Relaxed point defects in Nb2C2O9 (C2/m)

Each is one defect in a periodic cell, named by the atoms that it adds and removes. Nearby atoms may have rearranged, and its site needn't be the most stable one. Unless it was free, the lattice is the bulk crystal's, which may come from another functional.

O in place of one Nb atom (C10Nb9O46, charge +4, atomic moments summing to 2.6 μB), loosely relaxed in r2SCAN:
65
Lattice="-8.0699 3.0949 3.8545 -1.2178 -6.1897 7.7039 6.2432 3.0949 7.7013" pbc="T T T"
O -0.23 -0.292 0.674
Nb -2.372 -0.097 3.441
O -0.49 -0.124 3.608
O -2.375 1.964 3.562
Nb 1.263 -0.055 4.359
O -2.724 -0.063 5.489
O 1.04 0.091 6.133
O -5.053 0.003 6.909
O 2.073 3.149 7.051
Nb -3.025 -0.022 7.283
O 4.268 1.102 7.312
Nb 4.024 3.097 7.251
O -3.034 1.985 7.385
O -3.024 -2.039 7.523
C -6.173 -0.005 7.504
O -2.92 4.158 7.535
O -3.149 -4.226 7.59
O -6.863 -1.076 7.603
C -3.597 3.091 7.649
O 0.39 -2.109 7.664
C -3.668 -3.082 7.851
O -1.202 0.022 7.968
O -6.686 1.059 8.017
O -4.825 3.133 8.043
C 1.131 3.127 7.969
O 2.693 -0.167 8.228
Nb 0.634 -0.011 8.193
O -0.583 -5.497 8.389
O -4.817 -3.002 8.434
O 0.677 2.004 8.357
O 0.665 4.209 8.429
O -3.706 0.05 9.303
O 3.657 3.005 9.315
O 0.763 -0.261 10.043
O -6.613 -1.872 10.074
O -7.492 -0.919 10.364
O 1.845 -3.258 10.823
Nb -3.531 0.038 11.112
C -6.845 0.145 11.142
O 1.702 3.166 11.111
O -3.68 -2.027 11.171
O 3.778 -1.126 11.251
O -1.658 -0.135 11.325
O -5.632 0.088 11.281
O 3.682 1.041 11.264
O -3.499 2.028 11.303
C 0.727 -3.245 11.422
O 0.012 -4.305 11.548
C -4.24 3.048 11.529
C -4.104 -3.126 11.623
C 3.188 -0.074 11.648
C 0.597 2.976 11.683
O 0.215 -2.172 11.901
Nb 0.131 -0.197 11.902
O 0.098 1.84 11.967
O -0.069 4.036 11.964
O 2.139 -0.104 12.384
O -5.083 -3.12 12.452
O -7.74 -2.479 13.104
O 3.199 -3.028 13.206
O -3.788 -0.069 13.226
O -0.269 -0.295 13.857
Nb -4.176 -0.034 14.993
Nb -0.559 0.036 15.626
O -2.413 0.019 15.82

O in place of one Nb atom (C10Nb9O46, charge -2, atomic moments summing to 0.9 μB), loosely relaxed in r2SCAN:
65
Lattice="-8.0699 3.0949 3.8545 -1.2178 -6.1897 7.7039 6.2432 3.0949 7.7013" pbc="T T T"
O -0.168 -0.191 0.857
Nb -2.678 -0.018 3.379
O -2.64 1.957 3.359
O -0.711 0.003 3.732
Nb 1.084 -0.066 4.246
O 1.213 1.958 4.247
O -3.783 2.932 5.036
O -2.809 0.095 5.469
O -6.413 3.642 5.779
O 1.071 -0.242 6.032
O 0.129 -3.406 6.713
O -5.01 0.043 7.041
C 1.055 -2.859 7.275
O -2.887 -2.045 7.26
Nb -2.931 0.008 7.291
Nb 4.456 3.101 7.364
C -6.193 0.009 7.496
O -6.896 1.097 7.567
O -2.964 2.007 7.614
O -3.025 4.177 7.639
O -2.896 -4.196 7.7
C -3.497 -3.059 7.741
C -3.66 3.072 7.732
C 1.393 3.14 7.677
O -6.766 -1.07 7.841
O -1.102 0.027 7.772
O 0.821 2.006 7.791
O -4.902 3.029 7.998
O -4.638 -2.959 8.279
O 0.849 -1.957 8.264
Nb 0.758 -0.007 8.25
O 2.826 0.049 8.28
O -3.504 -0.157 9.266
O 3.631 2.823 9.256
O 0.634 0.203 10.045
O -6.712 -2.954 10.053
O -5.745 0.038 10.865
O -3.66 4.168 10.964
Nb -3.749 -0.125 11.092
O -3.653 1.98 11.092
O 1.594 3.062 11.074
O 1.817 -3.173 11.209
O 3.84 -1.091 11.207
O -3.816 -2.067 11.255
O -0.48 3.87 11.33
O 3.637 1.065 11.401
C -4.195 3.083 11.402
C 0.355 3.015 11.526
C 0.612 -3.149 11.603
O -0.068 -2.073 11.641
C 3.157 -0.091 11.645
O -1.881 -0.038 11.562
C -4.289 -3.194 11.761
Nb -0.043 -0.041 12.096
O 0.101 1.911 12.233
O -8.209 -2.595 12.332
O 2.084 -0.267 12.301
O -4.122 -0.047 13.195
O 3.645 -2.91 13.319
O -0.108 -0.312 13.861
O 1.232 -2.937 14.631
Nb -4.157 -0.016 15.021
O -2.339 -0.055 15.476
O -0.329 -2.049 15.973
Nb -0.463 0.027 16.024

O in place of one C atom (C9Nb10O46, charge +2), loosely relaxed in r2SCAN:
65
Lattice="-8.0699 3.0949 3.8545 -1.2178 -6.1897 7.7039 6.2432 3.0949 7.7013" pbc="T T T"
Nb -2.377 -0.005 3.342
O -2.412 2.014 3.465
O -0.54 -0.045 3.792
O 1.204 1.986 4.223
Nb -6.222 2.889 4.285
Nb 1.274 -0.013 4.355
O -2.807 -0.002 5.454
O -6.324 3.065 6.107
O 1.067 -0.091 6.194
O -5.103 -0.068 6.877
O 2.287 3.205 7.055
Nb -3.034 0.015 7.255
O 4.361 1.091 7.256
O -3.117 -4.167 7.37
O -3.01 -1.995 7.439
O -3.156 2.009 7.389
C -6.146 0.01 7.595
C -3.658 -3.061 7.719
C -3.652 3.146 7.69
C 1.274 3.237 7.804
O 0.841 -3.099 7.91
O -6.83 -1.017 7.919
O -1.204 0.092 7.888
O -6.603 1.123 8.024
O 2.726 -0.05 8.249
Nb 0.671 0.211 8.18
O 0.716 2.141 8.221
O -4.769 -3.018 8.345
O 0.177 -2.037 8.351
O -4.733 3.251 8.358
O 0.576 -4.214 8.669
O 3.905 3.064 9.223
O -3.816 0.017 9.299
O -6.982 -2.805 10.04
O 0.716 -0.151 9.981
O 1.705 -3.272 10.851
O -6.321 0.05 10.852
O 1.769 3.046 10.963
O 3.661 -1.109 11.087
Nb -3.482 -0.022 11.099
O -3.824 -2.001 11.153
O 3.859 1.058 11.165
O -3.605 1.997 11.198
O -1.669 -0.151 11.375
C -4.296 -3.136 11.493
C 3.226 0.015 11.509
C 0.634 2.982 11.506
C -4.236 3.078 11.472
C 0.681 -3.186 11.596
O -0.049 4.058 11.748
O 0.049 1.902 11.81
O 0.267 -2.061 12.039
O -5.389 -3.232 12.149
Nb 0.176 -0.094 12.063
O 2.196 0.078 12.276
O 3.267 -3.062 13.033
O -4.289 -0.017 12.979
O -0.093 -0.007 13.853
Nb 3.192 -3.072 14.865
Nb -4.267 -0.006 14.853
O -4.212 -2.014 15.013
O -2.428 0.046 15.321
O -0.529 -1.895 15.901
Nb -0.598 0.113 15.907
O -3.031 0.032 19.21

O in place of one C atom (C9Nb10O46, charge -2), loosely relaxed in r2SCAN:
65
Lattice="-8.0699 3.0949 3.8545 -1.2178 -6.1897 7.7039 6.2432 3.0949 7.7013" pbc="T T T"
Nb -2.459 -0.012 3.42
O -2.599 1.992 3.416
O -0.6 0.117 3.958
O -6.049 1.14 4.152
Nb 1.265 -0.014 4.336
O -3.112 0.025 5.36
O 1.309 -0.088 6.168
O -6.286 3.073 6.162
O 2.298 3.053 7.081
Nb -2.976 -0.005 7.239
Nb 4.396 3.085 7.223
O -3.086 -2.041 7.256
O -5.088 0.051 7.286
O 4.338 1.057 7.256
O -2.945 2.047 7.254
O -3.23 4.2 7.313
O -1.1 -0.046 7.359
O -3.137 -4.198 7.453
O 0.107 -3.072 7.536
C -3.655 3.036 7.641
C -3.681 -3.069 7.727
C -6.271 0.011 7.727
C 3.731 0.012 7.676
C 1.215 3.07 7.755
O -6.908 -1.093 7.871
O -6.938 1.077 7.99
O 0.534 2.018 7.975
Nb 0.652 -0.06 8.188
O 0.564 -1.99 8.289
O -4.702 2.885 8.34
O 0.374 -4.158 8.38
O -4.72 -2.979 8.454
O 2.717 0.104 8.457
O -3.116 0.01 9.209
O 3.935 3.004 9.285
O -6.985 -2.928 9.994
O 0.419 0.12 10.006
O -5.55 -0.269 10.43
O 1.707 2.97 10.806
O 1.722 -2.926 10.902
Nb -3.907 -0.047 10.95
O 3.913 -1.087 11.172
O -3.859 1.992 11.168
O -3.49 -2.052 11.26
O 3.884 1.079 11.305
C -4.242 -3.053 11.517
C 3.272 -0.029 11.547
O -1.842 6.098 11.529
C 0.647 -3.043 11.572
C 0.695 3.093 11.583
O -0.086 -2.041 11.848
O -1.814 0.108 11.768
O 0.239 -4.195 11.971
Nb -7.437 -2.998 12.023
Nb -0.062 0.025 12.045
O 2.16 -0.084 12.123
O 0.119 2.071 12.091
O -5.332 -2.933 12.164
O 3.293 -3.048 13.099
O -4.235 -0.001 13.055
O 0.068 -0.111 13.918
Nb -4.283 0.007 14.86
O -2.421 -0.113 15.345
Nb -0.586 0.009 15.844
O -0.473 -2.013 15.92

O in place of one C atom (C9Nb10O46, charge -1, atomic moments summing to 0.9 μB), loosely relaxed in r2SCAN:
65
Lattice="-8.0699 3.0949 3.8545 -1.2178 -6.1897 7.7039 6.2432 3.0949 7.7013" pbc="T T T"
Nb -2.436 -0.029 3.414
O -2.627 1.982 3.395
O -0.593 0.122 3.945
Nb 1.27 -0.012 4.34
O 1.46 1.98 4.3
Nb -6.204 3.054 4.293
O -3.099 0.04 5.358
O -6.306 3.073 6.134
O 1.292 -0.144 6.172
O 2.296 3.137 7.06
O -3.086 -2.035 7.239
Nb -2.991 -0.005 7.233
O -5.083 0.068 7.239
O 4.295 1.081 7.242
Nb 4.396 3.104 7.225
O -2.925 2.035 7.269
O -3.185 4.194 7.33
O -1.087 -0.108 7.385
O -3.114 -4.188 7.477
C -3.631 3.036 7.64
C -3.676 -3.06 7.725
O 0.252 -3.062 7.745
C -6.267 0.032 7.683
C 3.725 0.018 7.668
C 1.23 3.15 7.747
O -6.898 -1.074 7.831
O -6.935 1.093 7.939
O 0.548 2.071 7.919
Nb 0.636 0.077 8.164
O -4.702 2.889 8.308
O -4.722 -2.965 8.437
O 2.689 0.094 8.434
O 0.378 -4.141 8.54
O 0.662 -2.017 8.48
O -3.148 0.011 9.198
O 3.931 2.987 9.278
O -6.986 -2.862 10.004
O 0.361 0.128 9.961
O -5.587 -0.185 10.439
O 1.706 2.889 10.801
O 1.739 -2.955 10.945
Nb -3.928 -0.032 10.943
O -3.548 -2.051 11.209
O 3.898 -1.093 11.16
O -3.828 2.008 11.193
O 3.886 1.07 11.317
C -4.268 -3.063 11.488
C 3.256 -0.035 11.53
O -1.822 6.105 11.536
C 0.652 -3.065 11.584
C 0.697 3.014 11.559
O -0.1 -2.063 11.812
O -1.836 0.076 11.764
O 0.209 4.187 11.812
Nb -0.088 -0.02 12.042
O 2.127 -0.084 12.075
O 0.079 2.036 12.079
O -5.354 -2.956 12.16
O 3.318 -3.035 13.113
O -4.242 -0.019 13.051
O 0.042 -0.133 13.915
Nb -4.274 0.004 14.859
O -2.409 -0.102 15.344
Nb -0.59 0.049 15.848
O -0.466 -1.98 15.973

Nb in place of one O atom (C10Nb11O44, charge +1), loosely relaxed in r2SCAN:
65
Lattice="-8.0699 3.0949 3.8545 -1.2178 -6.1897 7.7039 6.2432 3.0949 7.7013" pbc="T T T"
O 1.421 0.764 2.282
Nb -2.516 -0.017 3.419
O -2.362 2.012 3.613
O -0.657 -0.05 3.858
Nb 1.201 0.004 4.256
O 1.313 2.031 4.59
O -2.889 -0.057 5.469
O 1.088 -0.171 6.122
O -5.119 0.007 6.875
O 2.369 3.188 7.109
Nb -3.088 0.027 7.27
O 4.367 1.096 7.327
Nb 4.393 3.064 7.275
O -2.991 2.039 7.365
O -3.025 -1.985 7.478
O -3.036 4.217 7.501
C -6.205 0.023 7.553
O -1.161 -6.112 7.743
O -6.851 1.12 7.691
C -3.633 3.102 7.67
C 1.227 3.109 7.694
O -2.649 -4.113 7.76
C 1.112 -3.292 7.792
C -3.515 -3.109 7.8
O -1.242 -0.009 7.855
O 0.714 1.975 7.992
O 0.356 -2.251 8.132
O -6.69 -1.034 8.075
Nb 0.612 -0.041 8.07
O -4.812 3.039 8.144
O -4.693 -3.311 8.155
O 2.715 -0.065 8.29
Nb -0.554 -4.302 8.627
O -3.815 0.034 9.223
O 3.882 3.136 9.291
O -6.741 -3.079 9.907
O 0.654 -0.066 9.985
O 1.654 3.377 11.037
O 1.674 -3.152 11.051
O -3.653 -2.02 11.138
O 3.685 -1.059 11.114
O -5.837 -0.061 11.096
Nb -3.729 0.002 11.054
O 3.555 1.103 11.141
O -3.65 2.018 11.15
O -1.85 0.008 11.366
C 3.076 -0.019 11.538
C -4.267 3.073 11.505
C -4.158 -3.089 11.606
C 0.535 3.195 11.631
Nb -7.156 -3.138 11.693
C 0.601 -3.111 11.766
Nb -0.004 0.019 11.813
O 0.069 2.028 11.835
O -0.028 -2.01 11.93
O -0.196 4.19 12.018
O -5.22 -3.045 12.349
O 2.07 -0.078 12.31
O -4.121 -0.041 13.13
O 3.335 -2.919 13.186
O -0.19 0.063 13.762
Nb -4.328 0.029 14.946
O -2.468 0.103 15.472
Nb -0.6 0.019 15.6
O -0.658 -2.027 15.663

Nb in place of one O atom (C10Nb11O44, charge +3), loosely relaxed in r2SCAN:
65
Lattice="-8.0699 3.0949 3.8545 -1.2178 -6.1897 7.7039 6.2432 3.0949 7.7013" pbc="T T T"
Nb -2.443 0.104 3.395
O -2.779 2.058 3.416
O -0.594 0.286 3.767
Nb -6.344 2.937 4.092
Nb 1.212 -0.043 4.337
O -3.004 0.106 5.38
O 1.068 0.157 6.104
O -6.211 3.238 6.055
O 2.188 2.993 7.039
Nb -3.055 -0.016 7.207
O -5.137 0.085 7.217
O -3.093 -2.02 7.293
O 4.305 1.075 7.314
Nb 4.211 3.101 7.283
O -3.46 4.141 7.363
O -2.873 2.023 7.497
O -1.215 -0.049 7.612
C -3.716 -3.056 7.703
C -6.313 0.017 7.693
C 3.756 0.005 7.748
O 0.618 -1.974 7.764
C -3.709 2.918 7.797
C 1.182 3.066 7.833
O -6.905 -1.094 7.905
O -6.995 1.085 7.948
Nb 0.578 0.018 8.193
O 0.545 2.02 8.19
O 2.641 0.02 8.363
O -4.777 2.694 8.442
O -4.735 -2.963 8.461
O 3.808 3.098 9.219
O -3.369 0.021 9.347
O -6.941 -2.963 10.027
O 0.394 -0.103 10.018
O -5.735 0.029 10.691
O 1.692 2.864 10.909
Nb -3.637 0.029 11.112
O 3.784 -0.98 11.206
C 0.899 -3.015 11.255
O -3.667 -1.986 11.26
O 3.97 1.186 11.267
C -6.788 0.075 11.388
O -3.681 1.997 11.424
C 3.258 0.169 11.546
C 0.618 2.954 11.548
C -4.355 -2.998 11.584
O 0.609 -4.26 11.703
O -1.849 -0.121 11.832
O 0.097 4.122 11.835
O 0.406 -2.051 11.882
O -7.248 -1.021 11.99
Nb 0.032 -0.06 12.044
O -0.068 1.959 11.952
O 2.142 0.217 12.122
O -5.383 -2.911 12.354
O 3.137 -3.051 13.061
O -4.668 -0.131 13.212
Nb -6.201 -1.277 13.818
O 0.079 -0.142 13.924
O 2.981 -1.1 15.023
Nb -4.224 0.186 15.156
O -2.381 -0.212 15.306
O 4.93 -3.093 15.366
Nb -0.539 -0.009 15.79
O -0.443 -2.008 15.992

Nb in place of one O atom (C10Nb11O44, charge +5), loosely relaxed in r2SCAN:
65
Lattice="-8.0699 3.0949 3.8545 -1.2178 -6.1897 7.7039 6.2432 3.0949 7.7013" pbc="T T T"
Nb -2.484 0.132 3.376
O -2.814 2.089 3.417
O -0.624 0.297 3.71
Nb -6.339 2.897 4.024
Nb 1.111 -0.147 4.358
O -2.977 0.171 5.367
O -6.219 3.239 6.049
O 0.949 0.104 6.103
O 2.223 2.961 6.972
O -3.066 -1.993 7.191
Nb -3.056 0.021 7.186
O -5.127 0.151 7.182
O 4.323 1.073 7.34
Nb 4.241 3.08 7.287
O -3.613 4.168 7.335
C -3.612 -3.061 7.616
C 1.266 -2.98 7.575
O -2.953 2.074 7.552
C -6.28 0 7.688
O -1.242 0.013 7.665
C 3.748 0.003 7.743
O 0.568 -1.964 7.78
C -3.814 2.931 7.846
C 1.231 3.053 7.781
O -6.777 -1.141 7.943
O -7.041 1.018 7.944
Nb 0.562 0.045 8.214
O 0.573 2.031 8.161
O 2.613 0.022 8.323
O -4.596 -2.998 8.452
O -4.871 2.729 8.505
O 3.806 3.179 9.166
O -3.388 -0.013 9.341
O -6.853 -2.974 10.034
O 0.385 -0.153 10.045
O -5.743 0.043 10.76
O 1.679 2.878 10.881
Nb -3.64 0.035 11.09
O 3.945 -0.944 11.22
O 3.915 1.23 11.239
C 0.782 -3.056 11.383
O -3.683 -1.96 11.352
O -3.699 1.988 11.427
C 3.284 0.161 11.525
C 0.613 2.945 11.531
C -4.373 -2.982 11.621
O 0.535 -4.308 11.685
O 0.062 4.097 11.819
O -1.86 -0.096 11.868
O 0.23 -2.122 11.958
Nb 0.003 -0.04 12.026
O -0.046 1.944 11.959
O -7.263 -0.991 12.07
O 2.154 0.101 12.055
O -5.419 -2.912 12.385
O 3.231 -3.082 12.995
O -4.767 -0.14 13.391
Nb -6.304 -1.351 13.832
O 0.166 -0.147 13.919
O 3.061 -1.089 14.9
Nb -4.033 0.25 15.193
O 4.949 -3.067 15.319
O -2.267 -0.157 15.313
Nb -0.334 -0.031 15.783
O -0.353 -2.007 15.95

Nb in place of one O atom (C10Nb11O44, charge +4, atomic moments summing to 0.9 μB), loosely relaxed in r2SCAN:
65
Lattice="-8.0699 3.0949 3.8545 -1.2178 -6.1897 7.7039 6.2432 3.0949 7.7013" pbc="T T T"
Nb -2.467 0.109 3.382
O -2.808 2.06 3.423
O -0.614 0.282 3.756
Nb -6.353 2.921 4.075
Nb 1.166 -0.102 4.341
O -2.995 0.128 5.38
O 1.031 0.127 6.101
O -6.245 3.234 6.051
O 2.205 2.981 7.006
O -3.071 -2.005 7.245
Nb -3.052 0.011 7.204
O -5.127 0.121 7.202
O 4.314 1.069 7.321
Nb 4.228 3.084 7.277
O -3.496 4.173 7.354
O -2.9 2.054 7.524
O -1.222 -0.019 7.629
C -3.659 -3.055 7.657
C -6.29 0.012 7.692
C 3.751 0.003 7.748
O 0.605 -1.968 7.792
C -3.74 2.945 7.811
C 1.201 3.062 7.801
O -6.837 -1.115 7.924
O -7.015 1.052 7.951
Nb 0.577 0.031 8.213
O 0.554 2.03 8.17
O 2.631 0.029 8.357
O -4.817 2.738 8.444
O -4.665 -2.977 8.453
O 3.811 3.13 9.198
O -3.38 0.004 9.349
O -6.884 -2.967 10.037
O 0.384 -0.116 10.037
O -5.744 0.036 10.717
O 1.686 2.853 10.895
Nb -3.649 0.026 11.103
O 3.83 -0.986 11.201
O 3.946 1.19 11.249
C 0.855 -3.023 11.335
O -3.683 -1.984 11.295
C -6.8 0.089 11.406
O -3.699 1.988 11.425
C 3.26 0.157 11.532
C 0.617 2.947 11.541
C -4.369 -2.999 11.607
O 0.557 -4.271 11.669
O 0.095 4.113 11.823
O 0.318 -2.081 11.931
O -1.865 -0.111 11.856
O -7.263 -1.018 12.004
Nb 0.002 -0.039 12.045
O -0.067 1.957 11.96
O 2.14 0.166 12.092
O -5.4 -2.916 12.382
O 3.19 -3.073 13.027
O -4.694 -0.143 13.287
Nb -6.255 -1.316 13.815
O 0.116 -0.136 13.924
O 3.02 -1.095 14.963
Nb -4.126 0.201 15.164
O 4.936 -3.09 15.333
O -2.331 -0.159 15.319
Nb -0.426 -0.01 15.811
O -0.408 -2.001 15.957

Nb in place of one O atom (C10Nb11O44, charge +6, atomic moments summing to 0.7 μB), loosely relaxed in r2SCAN:
65
Lattice="-8.0699 3.0949 3.8545 -1.2178 -6.1897 7.7039 6.2432 3.0949 7.7013" pbc="T T T"
Nb -2.562 0.221 3.433
O -0.707 0.275 3.908
Nb 1.067 -0.238 4.28
O -4.206 3.057 4.901
O -3.071 0.327 5.378
O 1.234 -0.078 6.042
O -6.551 3.408 5.991
O -3.102 -2.028 7.009
O 2.187 2.964 6.951
Nb -2.977 -0.056 7.18
O -5.047 0.089 7.28
Nb 4.154 3.088 7.322
O -3.101 4.109 7.253
O -1.126 -0.149 7.429
O 4.29 1.094 7.372
C -3.655 -3.073 7.5
C -6.236 -0.071 7.657
O -4.821 2.886 7.726
C -3.507 2.934 7.685
O -7.018 0.966 7.83
C 1.173 3.01 7.751
O 0.67 -2.076 7.934
O -6.779 -1.195 7.861
O -2.769 1.957 7.852
O 0.539 1.956 8.059
Nb 0.624 -0.041 8.176
O 0.802 4.122 8.247
O -4.608 -2.985 8.358
O 2.669 -0.054 8.383
O 3.833 3.274 9.194
O -3.227 -0.303 9.3
O -6.795 -3.009 10.037
O 0.299 -0.067 9.981
O -5.653 0.06 10.766
O 1.602 3.23 10.887
Nb -3.598 0.025 10.991
O -3.907 -3.931 11.168
O -3.732 2.002 11.168
O 3.663 1.349 11.278
C 0.378 -3.155 11.416
O 4.175 -0.768 11.415
C -6.671 0.041 11.52
C -4.325 3.076 11.545
C 3.267 0.169 11.56
C 0.579 3.145 11.615
Nb -7.664 -3.17 11.687
O -0.156 -2.135 11.717
C -4.368 -2.962 11.829
O -3.829 -1.811 11.795
O 0.697 -4.259 11.906
O -1.88 0.094 11.861
O -0.131 4.177 11.928
O 2.11 -0.121 11.953
Nb -0.004 0.092 12.004
O -7.016 -1.104 12.12
O 0.157 2.029 12.1
O 3.107 -3.1 12.972
O 0.109 -0.254 13.848
O -5.162 0.035 13.8
Nb -6.135 -1.682 13.972
O 3.006 -1.108 14.797
O 4.905 -3.005 15.083
Nb -4.03 0.391 15.326
O -2.264 -0.144 15.365
Nb -0.368 -0.084 15.777

C in place of one O atom (C11Nb10O44, charge +2), loosely relaxed in r2SCAN:
65
Lattice="-8.0699 3.0949 3.8545 -1.2178 -6.1897 7.7039 6.2432 3.0949 7.7013" pbc="T T T"
O -2.469 2.014 3.545
Nb -2.458 0.012 3.591
O -0.618 -0.041 3.919
Nb 1.27 -0.09 4.345
O 1.229 2.001 4.266
O -3.066 -0.048 5.365
O 1.215 0.012 6.158
O -6.361 3.188 6.156
O -5.129 -0.063 6.981
O 2.276 3.072 7.095
O 4.364 1.099 7.235
O -3.033 -2.03 7.291
Nb -3.017 -0.014 7.289
O -3.052 2.033 7.261
Nb 4.357 3.096 7.536
C -3.643 -3.112 7.591
O -1.181 -0.014 7.638
C -3.652 3.109 7.586
C -6.181 -0.051 7.68
C 1.189 3.08 7.764
O 0.718 -2.005 8.002
O -6.745 1.061 8.019
O -6.776 -1.102 8.081
O 0.63 1.995 8.143
Nb 0.685 -0.019 8.204
O -4.711 -3.12 8.28
O -4.707 3.118 8.297
O 2.759 0.023 8.353
O -3.613 -0.004 9.142
O 3.9 3.118 9.28
O -6.827 -3.116 10.037
O 0.552 -0.101 10.014
O -5.771 -0.026 10.75
O 1.708 3.15 10.835
Nb -3.682 -0.001 10.999
O -3.72 -2.004 11.119
O 3.656 -1.118 11.098
O 3.747 1.062 11.145
O -3.745 2.015 11.062
C -4.281 -3.074 11.544
C -6.82 -0.005 11.466
O -1.865 0.025 11.512
C 3.135 0.001 11.492
C -4.281 3.105 11.455
C 0.644 3.149 11.524
O -7.415 -1.074 11.837
O 0.047 2.05 11.832
O 0.08 4.213 11.945
Nb -7.432 -3.065 12.033
O 0.012 -1.991 11.995
Nb -0.01 0.094 12.03
C 0.6 -3.091 12.083
C 2.093 -3.105 12.081
O 2.091 0.008 12.215
O -5.335 -3.051 12.252
O -4.307 0.038 12.947
O 2.879 -3.118 13.046
O -0.138 0.038 13.837
Nb -4.159 0.017 14.746
O -4.339 -1.968 14.898
O 3.152 -1.113 14.898
O -2.433 0.033 15.52
O -0.621 -2.018 15.76
Nb -0.553 -0.01 15.922
O -3.046 -0.006 19.169

C in place of one O atom (C11Nb10O44, charge +4), loosely relaxed in r2SCAN:
65
Lattice="-8.0699 3.0949 3.8545 -1.2178 -6.1897 7.7039 6.2432 3.0949 7.7013" pbc="T T T"
C 0.22 -0.018 1.202
O -1.05 0 1.347
O -2.507 1.972 3.45
Nb -2.498 -0.036 3.817
O -0.691 0.026 4.291
Nb 1.222 0.021 4.433
O -3.236 -0.116 5.431
O -6.998 3.082 6
O 1.405 0.055 6.228
O 2.221 3.011 6.973
Nb 4.133 3.096 7.193
O -5.15 0.018 7.255
O -3.051 1.978 7.331
O -1.197 -0.074 7.444
O -2.995 4.17 7.394
O -3.323 -4.244 7.526
O -3.137 -2.06 7.53
Nb -3.094 -0.029 7.508
O 4.237 1.132 7.485
C -3.653 3.089 7.535
C 1.084 3.07 7.666
C -6.313 0.04 7.764
C -3.802 -3.09 7.879
O 0.658 -2.053 7.945
C 3.726 0.007 7.869
O -4.882 3.117 7.888
O -6.97 -1.042 7.977
Nb 0.584 -0.058 8.122
O -6.904 1.134 8.062
O 0.55 2.001 8.059
O -4.884 -3.027 8.545
O 2.648 -0.026 8.54
O -3.352 0.071 9.362
O -7.278 -3.082 9.809
O 0.304 -0.105 9.951
O 1.837 2.944 10.622
O -5.69 0.101 10.725
O 3.794 -1.099 11.112
O 3.916 1.093 11.052
O 1.718 -3.13 11.174
O -3.637 -2.016 11.204
Nb -3.642 0.033 11.275
C 0.751 3.048 11.299
C -6.76 0.019 11.405
C 3.257 0.031 11.376
O -3.699 2.045 11.407
C -4.21 -3.098 11.539
Nb -7.199 -3.106 11.611
O 0.31 4.208 11.647
C 0.547 -3.09 11.682
O -7.247 -1.131 11.731
O 0.07 2.044 11.675
O -0.114 -4.157 11.895
Nb 0.064 0.037 11.911
O -1.857 0.058 11.854
O 0.011 -1.969 11.987
O 2.134 0.1 11.969
O -5.292 -3.072 12.275
O -4.47 -0.097 13.074
O 3.59 -3.065 13.246
O 0.208 0.128 13.826
Nb -4.339 -0.008 14.902
O -2.428 0.005 15.02
Nb -0.63 0.07 15.514
O -0.643 -1.994 15.597

C in place of one O atom (C11Nb10O44, charge -2), loosely relaxed in r2SCAN:
65
Lattice="-8.0699 3.0949 3.8545 -1.2178 -6.1897 7.7039 6.2432 3.0949 7.7013" pbc="T T T"
Nb -2.461 -0.025 3.386
O -2.343 1.997 3.594
O -0.612 -0.207 3.82
O -8.058 3.061 3.921
Nb 1.24 0.045 4.303
O -2.978 -0.033 5.408
O 1.127 0.06 6.152
O -6.254 3.116 6.166
O -5.178 -0.196 6.964
O 2.33 3.144 6.971
O -3.038 -4.176 7.327
O -2.965 -2.011 7.342
Nb -3.098 0.014 7.256
O -2.953 4.124 7.297
O 4.316 1.101 7.402
O -3.328 1.982 7.35
C -3.616 -3.073 7.671
C 1.189 -3.077 7.668
C -6.179 -0.038 7.739
O -1.232 0.133 7.738
C 1.292 3.113 7.715
C -3.7 3.175 7.677
O 0.519 -2.011 7.925
O -6.56 1.124 8.111
O -6.872 -1.026 8.154
Nb 0.628 -0.007 8.164
O 0.824 2.005 8.16
O -4.707 -3.052 8.291
O 2.727 -0.158 8.328
O -4.75 3.353 8.384
O -3.679 -0.071 9.201
O 3.856 3.161 9.258
O 0.597 -0.089 9.991
O -6.868 -3.141 10.061
C 1.663 -3.09 10.899
O -5.776 0.049 10.91
O 1.697 3.3 10.875
O -3.664 2.042 11.018
Nb -3.654 -0.001 11.085
O 3.5 1.103 11.121
O -3.682 -2.029 11.171
O 3.9 -1.026 11.247
O -1.788 0.091 11.38
C 0.466 -3.097 11.539
C 3.145 -0.059 11.545
C -4.284 3.055 11.489
C -4.214 -3.123 11.573
C 0.646 3.136 11.573
O -0.191 -4.192 11.861
O -7.43 -1.085 11.875
O 0.192 1.979 11.853
Nb -7.425 -3.097 12.014
O -0.133 -1.999 11.96
Nb 0.027 -0.048 12.029
O -0.027 4.141 11.997
O -5.299 -3.144 12.233
O 2.092 -0.188 12.267
O -4.053 0.058 12.998
O 3.375 -3.126 13.12
O -0.184 0.075 13.848
Nb -4.516 0.01 14.847
Nb 3.193 -3.083 14.912
O -2.432 0.005 15.54
O -0.57 -2.027 15.728
Nb -0.686 0.015 15.872
